Relaxed crystal structures

BaIn2ZrSe6 (R-3m), relaxed in r2SCAN:
{"group": "R-3m", "cell": {"a": 4.025, "c": 60.762}, "sites": [["Ba", "3a", 0, 0, 0], ["In", "6c", 0, 0, 0.0662], ["Zr", "3b", 0, 0, 0.5], ["Se", "6c", 0, 0, 0.1426], ["Se", "6c", 0, 0, 0.2457], ["Se", "6c", 0, 0, 0.3693]]}

BaIn2ZrSe6 (C2/m), relaxed in r2SCAN:
{"group": "C2/m", "cell": {"a": 6.776, "b": 11.889, "c": 8.133, "beta": 106.23}, "sites": [["Ba", "2c", 0, 0, 0.5], ["Zr", "2b", 0, 0.5, 0], ["In", "4g", 0, 0.1622, 0], ["Se", "4i", 0.2451, 0, 0.2034], ["Se", "8j", 0.231, 0.3353, 0.1965]]}

BaIn2ZrSe6 (C2/c), relaxed in r2SCAN:
{"group": "C2/c", "cell": {"a": 14.134, "b": 12.107, "c": 7.475, "beta": 107.16}, "sites": [["Ba", "4e", 0, 0.32, 0.25], ["Zr", "4e", 0, 0.8983, 0.25], ["In", "8f", 0.2841, 0.0928, 0.2148], ["Se", "8f", 0.0939, 0.0858, 0.1278], ["Se", "8f", 0.3613, 0.2871, 0.3271], ["Se", "8f", 0.3768, 0.0345, 0.9864]]}

BaIn2ZrSe6 (P-1), relaxed in r2SCAN:
{"group": "P-1", "cell": {"a": 6.769, "b": 6.709, "c": 31.787, "alpha": 92.06, "beta": 91.36, "gamma": 120.7}, "sites": [["Ba", "2i", 0.024, 0.0283, 0.0911], ["Ba", "2i", 0.0831, 0.0878, 0.2739], ["In", "2i", 0.2648, 0.5323, 0], ["In", "2i", 0.3196, 0.5904, 0.1805], ["In", "2i", 0.7774, 0.5207, 0.1807], ["In", "2i", 0.8135, 0.1398, 0.4002], ["Zr", "2i", 0.4724, 0.4673, 0.4001], ["Zr", "2i", 0.1438, 0.8072, 0.4005], ["Se", "2i", 0.0171, 0.5196, 0.0627], ["Se", "2i", 0.3046, 0.1582, 0], ["Se", "2i", 0.9019, 0.2166, 0.1827], ["Se", "2i", 0.1967, 0.8962, 0.1822], ["Se", "2i", 0.532, 0.5357, 0.1175], ["Se", "2i", 0.5667, 0.5789, 0.2433], ["Se", "2i", 0.4484, 0.1222, 0.3481], ["Se", "2i", 0.1332, 0.4649, 0.3485], ["Se", "2i", 0.7935, 0.7829, 0.3507], ["Se", "2i", 0.1646, 0.1525, 0.4484], ["Se", "2i", 0.4784, 0.8112, 0.4471], ["Se", "2i", 0.8174, 0.4899, 0.4472]]}

BaIn2Se4 (Cccm), relaxed in r2SCAN:
{"group": "Cccm", "cell": {"a": 6.812, "b": 11.425, "c": 11.551}, "sites": [["Ba", "4a", 0, 0, 0.25], ["In", "8l", 0.998, 0.2672, 0], ["Se", "8l", 0.2263, 0.0784, 0], ["Se", "8k", 0.75, 0.25, 0.1718]]}

BaIn2ZrSe6 (C2), relaxed in r2SCAN:
{"group": "C2", "cell": {"a": 6.755, "b": 11.49, "c": 55.668, "beta": 94.33}, "sites": [["Ba", "2a", 0, 0, 0], ["Ba", "4c", 0.0649, 0, 0.1041], ["Ba", "4c", 0.1293, 0.0001, 0.2083], ["Ba", "4c", 0.2027, 0.0016, 0.3131], ["In", "4c", 0.0343, 0.2668, 0.0521], ["In", "4c", 0.5306, 0.2332, 0.0521], ["In", "4c", 0.0956, 0.2668, 0.1562], ["In", "4c", 0.599, 0.2332, 0.1562], ["In", "4c", 0.1657, 0.267, 0.2596], ["In", "4c", 0.6581, 0.2329, 0.2597], ["In", "4c", 0.9358, 0.0088, 0.3855], ["Zr", "4c", 0.4309, 0.1727, 0.3854], ["Zr", "4c", 0.433, 0.8422, 0.3856], ["Zr", "2b", 0, 0.0069, 0.5], ["Zr", "2b", 0, 0.3402, 0.5], ["Zr", "2b", 0, 0.6736, 0.5], ["Se", "4c", 0.2601, 0.25, 0.0162], ["Se", "4c", 0.3048, 0.25, 0.088], ["Se", "4c", 0.8058, 0.0785, 0.0521], ["Se", "4c", 0.759, 0.4215, 0.0521], ["Se", "4c", 0.8249, 0.25, 0.1203], ["Se", "4c", 0.8697, 0.2501, 0.1921], ["Se", "4c", 0.3238, 0.0784, 0.1562], ["Se", "4c", 0.3708, 0.4216, 0.1562], ["Se", "4c", 0.39, 0.2498, 0.2235], ["Se", "4c", 0.4337, 0.2519, 0.2956], ["Se", "4c", 0.9363, 0.0795, 0.2608], ["Se", "4c", 0.8891, 0.4207, 0.2606], ["Se", "4c", 0.5676, 0.0078, 0.3557], ["Se", "4c", 0.081, 0.1797, 0.3558], ["Se", "4c", 0.0822, 0.8381, 0.3571], ["Se", "4c", 0.2922, 0.0081, 0.413], ["Se", "4c", 0.2762, 0.3373, 0.4125], ["Se", "4c", 0.2761, 0.6769, 0.4124], ["Se", "4c", 0.1507, 0.1736, 0.4723], ["Se", "4c", 0.1507, 0.8402, 0.4723], ["Se", "4c", 0.1507, 0.5069, 0.4723]]}

BaIn2ZrSe6 (C2/m), relaxed in r2SCAN:
{"group": "C2/m", "cell": {"a": 13.021, "b": 4.121, "c": 10.393, "beta": 91.73}, "sites": [["Ba", "2d", 0, 0.5, 0.5], ["Zr", "2a", 0, 0, 0], ["In", "4i", 0.2576, 0, 0.2413], ["Se", "4i", 0.3639, 0, 0.031], ["Se", "4i", 0.059, 0, 0.2491], ["Se", "4i", 0.8063, 0, 0.385]]}

BaIn2ZrSe6 (Pnma), relaxed in r2SCAN:
{"group": "Pnma", "cell": {"a": 12.55, "b": 11.939, "c": 14.786}, "sites": [["Ba", "8d", 0.7623, 0.5693, 0.671], ["Zr", "4c", 0.4155, 0.25, 0.1033], ["In", "8d", 0.4206, 0.583, 0.0941], ["Zr", "4c", 0.4418, 0.25, 0.6253], ["In", "8d", 0.441, 0.5818, 0.5994], ["Se", "4c", 0.2065, 0.25, 0.1528], ["Se", "8d", 0.2016, 0.5856, 0.1466], ["Se", "4c", 0.1184, 0.25, 0.4674], ["Se", "8d", 0.1229, 0.589, 0.4782], ["Se", "4c", 0.5308, 0.25, 0.7868], ["Se", "8d", 0.527, 0.5865, 0.783], ["Se", "4c", 0.4126, 0.25, 0.434], ["Se", "8d", 0.4125, 0.5896, 0.4208]]}

BaIn2ZrSe6 (P-1), relaxed in r2SCAN:
{"group": "P-1", "cell": {"a": 6.738, "b": 11.439, "c": 25.393, "alpha": 88.77, "beta": 84.69, "gamma": 90.31}, "sites": [["Ba", "2i", 0.9597, -0.0056, 0.1145], ["Ba", "2i", 0.4597, 0.4943, 0.1156], ["Ba", "2i", 0.8864, -0.0156, 0.3277], ["In", "2i", 0.998, 0.2675, 0.0001], ["In", "2i", 0.502, 0.2341, 0], ["In", "2i", 0.9157, 0.2617, 0.2261], ["In", "2i", 0.4091, 0.2344, 0.2314], ["In", "2i", 0.4288, 0.7426, 0.2312], ["In", "2i", 0.9253, 0.7163, 0.226], ["Zr", "1f", 0.5, 0, 0.5], ["Zr", "1g", 0, 0.5, 0.5], ["Zr", "2i", 0.4999, 0.3376, 0.4975], ["Zr", "2i", 0.0007, 0.1706, 0.4982], ["Se", "2i", 0.2255, 0.0783, 0.0001], ["Se", "2i", 0.2747, 0.4228, 0], ["Se", "2i", 0.7224, 0.246, 0.079], ["Se", "2i", 0.2222, 0.7462, 0.0789], ["Se", "2i", 0.6787, 0.0723, 0.2268], ["Se", "2i", 0.6437, 0.4157, 0.2319], ["Se", "2i", 0.1932, 0.5615, 0.2315], ["Se", "2i", 0.1626, 0.9054, 0.2266], ["Se", "2i", 0.1979, 0.2433, 0.1498], ["Se", "2i", 0.6969, 0.7422, 0.1495], ["Se", "2i", 0.1245, 0.2325, 0.3079], ["Se", "2i", 0.6594, 0.7358, 0.3076], ["Se", "2i", 0.1896, 0.0005, 0.4385], ["Se", "2i", 0.1885, 0.338, 0.4378], ["Se", "2i", 0.1922, 0.6713, 0.44], ["Se", "2i", 0.6893, 0.1683, 0.4369], ["Se", "2i", 0.6894, 0.506, 0.4383], ["Se", "2i", 0.6888, 0.8349, 0.4409]]}

BaIn2ZrSe6 (P-1), relaxed in r2SCAN:
{"group": "P-1", "cell": {"a": 6.863, "b": 6.725, "c": 16.502, "alpha": 84.9, "beta": 94.97, "gamma": 122.45}, "sites": [["Ba", "2i", 0.0347, 0.9846, 0.177], ["In", "2i", 0.2633, 0.5328, 0.0001], ["In", "2i", 0.8416, 0.427, 0.3405], ["Zr", "2i", 0.3416, 0.4742, 0.3816], ["Se", "2i", 0.2997, 0.1581, -0.001], ["Se", "2i", 0.0138, 0.4809, 0.1207], ["Se", "2i", 0.616, 0.3602, 0.4692], ["Se", "2i", 0.5483, 0.4804, 0.2474], ["Se", "2i", 0.9428, 0.1023, 0.3625], ["Se", "2i", 0.2601, 0.7948, 0.3257]]}

BaIn2Se4 (Pnma), relaxed in r2SCAN:
{"group": "Pnma", "cell": {"a": 12.536, "b": 4.129, "c": 14.693}, "sites": [["Ba", "4c", 0.7619, 0.25, 0.667], ["In", "4c", 0.4222, 0.25, 0.099], ["In", "4c", 0.4364, 0.25, 0.6066], ["Se", "4c", 0.2047, 0.25, 0.1541], ["Se", "4c", 0.1215, 0.25, 0.4756], ["Se", "4c", 0.5292, 0.25, 0.7838], ["Se", "4c", 0.4148, 0.25, 0.4246]]}

BaIn2ZrSe6 (P21/m), relaxed in r2SCAN:
{"group": "P2_1/m", "cell": {"a": 10.12, "b": 4.063, "c": 13.998, "beta": 101.28}, "sites": [["Ba", "2e", 0.0339, 0.25, 0.694], ["In", "2e", 0.1461, 0.75, 0.0674], ["In", "2e", 0.3057, 0.75, 0.5254], ["Zr", "2e", 0.4391, 0.25, 0.2427], ["Se", "2e", 0.7034, 0.25, 0.2863], ["Se", "2e", 0.4285, 0.75, 0.118], ["Se", "2e", 0.1284, 0.25, 0.9375], ["Se", "2e", 0.1677, 0.25, 0.2137], ["Se", "2e", 0.4517, 0.75, 0.3872], ["Se", "2e", 0.1378, 0.25, 0.4799]]}

BaIn2ZrSe6 (P21/c), relaxed in r2SCAN:
{"group": "P2_1/c", "cell": {"a": 11.717, "b": 15.604, "c": 14.657, "beta": 122.11}, "sites": [["Ba", "4e", 0.0926, 0.1794, 0.2323], ["Ba", "4e", 0.2859, 0.6792, 0.2653], ["In", "4e", 0.021, 0.0962, 0.9231], ["In", "4e", 0.0367, 0.5837, 0.9253], ["In", "4e", 0.297, 0.0913, 0.5687], ["In", "4e", 0.3633, 0.5819, 0.9193], ["Zr", "4e", 0.306, 0.5972, 0.5725], ["Zr", "4e", 0.359, 0.0904, 0.9208], ["Se", "4e", 0.0243, 0.0872, 0.4129], ["Se", "4e", 0.1164, 0.7112, 0.5303], ["Se", "4e", 0.1145, 0.6504, 0.7921], ["Se", "4e", 0.171, 0.023, 0.1223], ["Se", "4e", 0.1727, 0.5361, 0.3717], ["Se", "4e", 0.218, 0.1381, 0.7041], ["Se", "4e", 0.2251, 0.201, 0.9609], ["Se", "4e", 0.3027, 0.58, 0.0767], ["Se", "4e", 0.3679, 0.0877, 0.4193], ["Se", "4e", 0.4461, 0.6405, 0.7908], ["Se", "4e", 0.4512, 0.7035, 0.5363], ["Se", "4e", 0.4946, 0.025, 0.123]]}
